Relaxed point defects in MgRu2O6 (P42/mnm)

Each is one defect in a periodic cell, named by the atoms that it adds and removes. Nearby atoms may have rearranged, and its site needn't be the most stable one. Unless it was free, the lattice is the bulk crystal's, which may come from another functional.

One interstitial He atom (HeMg6O36Ru12), relaxed in r2SCAN with the lattice free:
55
Lattice="4.6777 4.5556 0 0 0 9.0208 -0.0122 -13.6546 0" pbc="T T T"
Ru 2.295 -11.403 1.499
O 0.878 -10.071 1.529
O 3.751 -8.154 1.527
Ru 2.331 -6.825 1.498
O 0.911 -5.497 1.527
O 3.784 -3.579 1.529
Ru 2.367 -2.248 1.499
O 0.894 -0.966 1.546
O 3.779 0.97 1.546
O 3.18 -10.424 2.874
Ru -0.008 -9.103 2.925
Ru 4.621 -9.126 2.927
O 1.423 -7.781 2.889
O 3.238 -5.869 2.889
Ru 0.04 -4.525 2.927
O 1.481 -3.227 2.874
O 3.276 -1.3 2.899
O 1.397 1.304 2.899
Mg 2.322 -11.363 4.469
O 0.805 -9.965 4.469
O 3.821 -8.247 4.469
Mg 2.331 -6.825 4.469
O 0.84 -5.404 4.469
O 3.856 -3.686 4.469
Mg 2.339 -2.287 4.469
O 0.636 -0.994 4.469
He 2.337 0.002 4.47
O 4.038 0.998 4.469
Ru -0.008 -9.103 6.014
Ru 4.622 -9.125 6.012
O 1.423 -7.781 6.05
O 3.238 -5.869 6.05
Ru 0.04 -4.525 6.012
O 3.277 -1.3 6.039
O 1.397 1.304 6.039
O 3.18 -10.424 6.065
O 1.481 -3.227 6.065
Ru 2.295 -11.403 7.44
O 0.878 -10.071 7.409
O 3.751 -8.154 7.412
Ru 2.331 -6.825 7.44
O 0.911 -5.497 7.412
O 3.784 -3.579 7.409
Ru 2.366 -2.248 7.44
O 0.895 -0.966 7.393
O 3.779 0.97 7.393
O 3.116 -10.536 8.98
Mg -0.008 -9.103 8.98
O 1.511 -7.688 8.98
O 3.15 -5.963 8.98
Mg 0.017 -4.52 8.98
O 1.546 -3.115 8.98
O 3.166 -1.372 8.98
O 1.508 1.376 8.98
Mg 4.656 4.524 8.98

One interstitial B atom (BMg8O48Ru16, net moment 2.1 μB), relaxed in r2SCAN with the lattice free:
73
Lattice="9.1889 -0.0155 0 -4.5867 -4.6029 9.0741 0.0309 -18.4426 18.1481" pbc="T T T"
O 5.513 -0.953 1.557
O -0.837 -3.75 4.533
O 3.756 -3.762 4.53
O 3.216 -5.976 6.12
O 7.78 -5.979 6.097
Ru 0.011 -4.626 6.072
Ru 4.58 -4.589 6.072
O 5.999 -3.252 6.097
O 1.374 -3.24 6.12
Ru 2.309 -6.935 7.519
Ru 6.842 -6.895 7.499
O 0.922 -5.569 7.469
O 5.468 -5.552 7.474
Mg 0.159 -4.614 9.047
Mg 4.595 -9.21 9.065
O 1.461 -7.76 9.074
O 6.067 -7.729 9.094
O 3.142 -6.088 9.066
O -1.596 -5.725 9.122
O 5.531 -10.098 10.63
O -0.925 -8.338 10.63
Ru 2.301 -6.903 10.61
O 0.945 -10.12 10.662
O 3.661 -8.317 10.662
Ru -2.265 -7.017 10.673
O -1.339 -10.606 12.044
O 3.219 -10.62 12.04
O -3.244 -7.815 12.044
O 1.387 -7.817 12.04
Ru 0.062 -9.204 12.069
Ru 4.544 -9.233 12.069
O 3.721 -12.981 13.637
Mg -2.257 -11.521 13.636
Mg 2.266 -11.541 13.591
O 0.841 -10.068 13.607
O 5.437 -10.072 13.604
O -0.823 -13.015 13.654
O 3.213 -15.196 15.2
O 7.823 -15.217 15.189
Ru 0.019 -13.857 15.182
Ru 4.603 -13.801 15.182
O 1.408 -12.462 15.2
O 5.987 -12.456 15.189
Ru 2.366 -16.16 16.573
Ru 6.9 -16.12 16.593
O 0.949 -14.817 16.598
O 5.522 -14.753 16.567
O -0.901 -12.905 16.567
O 3.673 -12.84 16.598
O 6.066 -16.967 18.141
O -1.441 -15.279 18.148
Mg 4.613 -13.845 18.139
O 1.616 -17.315 18.197
O 3.141 -15.326 18.169
B 2.318 -18.44 18.885
O 1.224 -19.145 19.609
O 3.413 -17.734 19.609
O -0.907 -17.483 19.705
Ru -2.282 -16.137 19.684
Ru 2.284 -16.022 19.747
O -1.251 -19.791 21.03
O -3.301 -17.072 21.03
O 3.296 -19.908 21.134
O 1.34 -16.971 21.134
Ru 4.618 -18.527 21.19
Ru 0.019 -18.352 21.19
Mg -2.232 -20.72 22.666
Mg 2.292 -20.74 22.71
O -3.686 -19.28 22.711
O 0.857 -19.246 22.728
O -0.846 -22.106 25.623
O 3.7 -22.089 25.618
Mg 4.462 -23.044 27.195

One interstitial Cl atom (ClMg8O48Ru16, net moment 0.5 μB), relaxed in r2SCAN with the lattice free:
73
Lattice="9.0804 0.0259 -0.029 4.4977 -4.7099 9.023 -0.1106 -18.9203 18.0612" pbc="T T T"
O 0.856 -1.005 1.536
O 5.488 -0.915 1.544
O 7.683 -1.527 2.93
O 3.647 -3.88 4.485
O 8.129 -3.872 4.486
Mg 6.742 -2.377 4.507
Mg 11.303 -2.362 4.493
O 3.211 -6.171 6.091
O 7.738 -6.17 6.075
Ru 4.47 -4.66 6.086
Ru 9.002 -4.658 6.081
O 5.783 -3.239 6.092
O 10.299 -3.204 6.125
Ru 2.187 -7.121 7.443
Ru 6.707 -7.087 7.433
O 9.995 -5.598 7.425
O 5.448 -5.59 7.451
O 5.845 -7.914 8.97
O 10.39 -7.89 8.97
O 3.056 -6.298 8.994
O 7.594 -6.277 8.973
Mg 9.02 -4.731 9.008
O 8.05 -8.516 10.544
Ru 6.716 -7.093 10.508
Ru 11.268 -7.09 10.492
O 5.454 -10.362 10.606
O 0.95 -10.306 10.583
O 3.497 -8.556 10.571
O 7.863 -10.896 11.828
Ru 9.028 -9.362 11.935
O 5.767 -7.974 11.935
O 10.312 -7.954 11.919
O 3.153 -10.876 11.976
Ru 4.452 -9.384 11.99
Cl 5.658 -11.794 13.017
O 8.027 -13.551 13.508
O 3.542 -13.472 13.517
Mg 2.318 -11.839 13.543
Mg 8.518 -11.719 13.517
O 9.869 -10.267 13.528
O 5.418 -9.971 13.645
O 10.163 -12.641 14.983
O 3.113 -15.682 15.13
O 7.642 -15.678 15.138
Ru 8.945 -14.256 15.076
Ru 4.411 -14.225 15.093
O 5.661 -12.836 15.293
O 8.002 -13.293 16.448
O 12.437 -13.303 16.424
Ru 2.147 -16.564 16.514
O 5.349 -15.127 16.534
O 9.94 -15.076 16.464
Ru 6.653 -16.542 16.554
Mg 8.923 -18.896 18.05
O 10.345 -17.332 18.04
Mg 8.964 -14.196 18.042
Mg 13.494 -14.132 18.008
O 5.795 -17.362 18.091
O 7.573 -15.754 18.09
O 3.027 -15.726 18.057
Ru 11.287 -16.519 19.523
O 3.46 -18.034 19.608
Ru 6.669 -16.528 19.631
O 7.931 -18.038 19.684
O 10.373 -17.777 20.906
O 3.073 -20.416 20.959
Ru 8.863 -19.077 21.008
Ru 4.389 -19.003 21.006
O 5.618 -17.395 21.084
O 5.253 -19.79 22.568
O 9.758 -19.808 22.575
O 7.907 -22.723 25.544
O 12.48 -22.704 25.515

One interstitial F atom (FMg8O48Ru16, net moment 1 μB), relaxed in r2SCAN with the lattice free:
73
Lattice="9.2091 -0.0012 0.0318 -4.5727 4.5801 9.0858 -18.3534 -0.0524 18.1668" pbc="T T T"
O 1.397 1.335 2.986
O 5.972 1.34 2.996
Mg -2.273 2.218 4.518
O -0.801 0.787 4.583
O 3.774 0.751 4.6
Mg 2.324 2.231 4.586
O -3.185 1.251 6.06
O 1.421 1.308 6.193
O -5.47 0.874 7.52
O -0.899 0.89 7.53
Ru -2.332 2.21 7.455
O -3.73 3.549 7.475
O 0.943 3.604 7.545
Ru 2.337 2.237 7.594
O -1.604 3.55 8.641
O -7.692 1.387 9.123
O -3.029 1.483 9.135
O -6.011 3.055 9.125
Mg -4.543 4.527 9.115
O -0.924 2.856 9.642
F -0.928 0.689 10.677
O -5.461 0.835 10.724
Ru -6.836 2.214 10.677
O -3.588 3.613 10.712
Ru -2.341 2.226 10.787
O 1.083 3.642 10.792
O -7.812 1.265 12.041
O -5.882 3.113 12.099
Ru -4.559 4.54 12.136
Ru 0.06 4.509 12.133
O -3.214 1.299 12.18
O -1.317 3.078 12.166
O -8.327 3.651 13.643
O -9.978 0.737 13.703
O -5.407 0.728 13.69
Mg -11.45 2.195 13.705
Mg -6.851 2.205 13.671
O -3.695 3.691 13.686
O -5.939 3.173 15.246
Ru -9.16 4.497 15.194
Ru -4.534 4.517 15.227
O -12.348 1.251 15.259
O -7.771 1.285 15.287
O -10.518 3.125 15.266
O -14.627 0.923 16.546
O -12.827 3.58 16.587
O -8.215 3.604 16.621
O -10.07 0.832 16.666
Ru -11.436 2.206 16.66
Ru -6.835 2.23 16.664
Mg -13.65 -0.015 18.21
O -16.869 1.377 18.195
O -12.261 1.381 18.208
O -15.193 3.046 18.19
O -10.589 3.049 18.206
Mg -13.708 4.49 18.174
Mg -9.113 4.523 18.211
Ru -16.019 2.195 19.747
O -14.66 0.793 19.802
O -10.044 0.792 19.835
Ru -11.435 2.209 19.755
O -12.793 3.565 19.763
O -8.173 3.595 19.812
O -15.064 3.111 21.156
O -10.502 3.112 21.157
Ru -9.136 4.469 21.226
Ru -13.659 4.407 21.291
O -17.502 3.636 22.732
O -12.855 3.622 22.808
O -19.737 3.104 24.247
O -15.135 3.123 24.34
Ru -18.33 4.483 24.291
Ru -13.753 4.5 24.325

One interstitial C atom (CMg8O48Ru16, net moment 0.9 μB), relaxed in r2SCAN with the lattice free:
73
Lattice="9.1334 0.0329 -0.0015 4.5485 -4.6761 9.0058 -0.0692 -18.769 18.0137" pbc="T T T"
O 0.906 -0.957 1.584
O 5.551 -0.938 1.589
O 3.217 -1.531 2.955
O 8.217 -3.85 4.528
Mg 11.334 -2.334 4.506
O 3.643 -3.819 4.57
Mg 6.844 -2.356 4.557
O 3.243 -6.115 6.036
O 7.746 -6.098 6.074
Ru 9.079 -4.673 6.073
Ru 4.539 -4.641 6.099
O 10.38 -3.192 6.084
Ru 2.278 -7.023 7.409
Ru 6.777 -7.012 7.445
O 10.077 -5.58 7.428
O 5.494 -5.558 7.486
Mg 9.12 -9.148 8.943
O 5.939 -7.887 8.988
O 10.552 -7.787 8.97
O 3.154 -6.231 8.975
O 7.661 -6.243 8.999
Mg 9.108 -4.85 8.994
Mg 13.646 -4.676 9.023
O 5.462 -10.497 10.473
O 0.966 -10.153 10.484
O 3.602 -8.508 10.537
O 8.16 -8.422 10.548
Ru 6.796 -7.094 10.523
Ru 11.465 -7.042 10.509
O 3.212 -10.808 11.938
O 7.995 -10.794 11.872
O 5.852 -8.039 11.9
O 10.468 -7.879 11.926
Ru 4.504 -9.392 12.051
Ru 9.138 -9.183 12.067
Mg 6.838 -11.678 13.358
O 8.154 -13.305 13.493
O 3.597 -13.243 13.466
Mg 11.291 -11.673 13.486
O 5.41 -10.197 13.574
O 10.008 -10.064 13.59
Ru 4.528 -14.001 15.013
O 5.846 -12.587 14.992
O 3.202 -15.54 15.097
O 7.747 -15.525 15.077
Ru 9.073 -14.049 15.054
O 10.359 -12.594 15.052
Ru 6.747 -16.362 16.446
O 5.491 -14.888 16.41
O 8.108 -13.159 16.425
O 12.67 -13.1 16.384
Ru 2.275 -16.345 16.523
O 10.083 -14.913 16.47
O 3.317 -15.614 17.986
O 7.69 -15.589 17.978
Mg 9.072 -14.042 17.996
O 5.692 -17.155 18.061
O 10.283 -17.088 18.374
Ru 4.291 -16.368 19.424
Ru 6.875 -16.381 19.514
C 10.177 -16.45 19.49
O 3.472 -18.044 19.599
O 7.957 -17.933 19.577
O 10.221 -17.063 20.637
Ru 8.975 -18.824 20.946
O 5.59 -17.188 20.883
O 7.761 -20.251 20.998
Ru 4.458 -18.953 21.017
O 5.394 -19.612 22.536
O 9.946 -19.512 22.469
O 5.79 -21.943 24.181
O 8.036 -22.547 25.525
O 12.583 -22.502 25.505
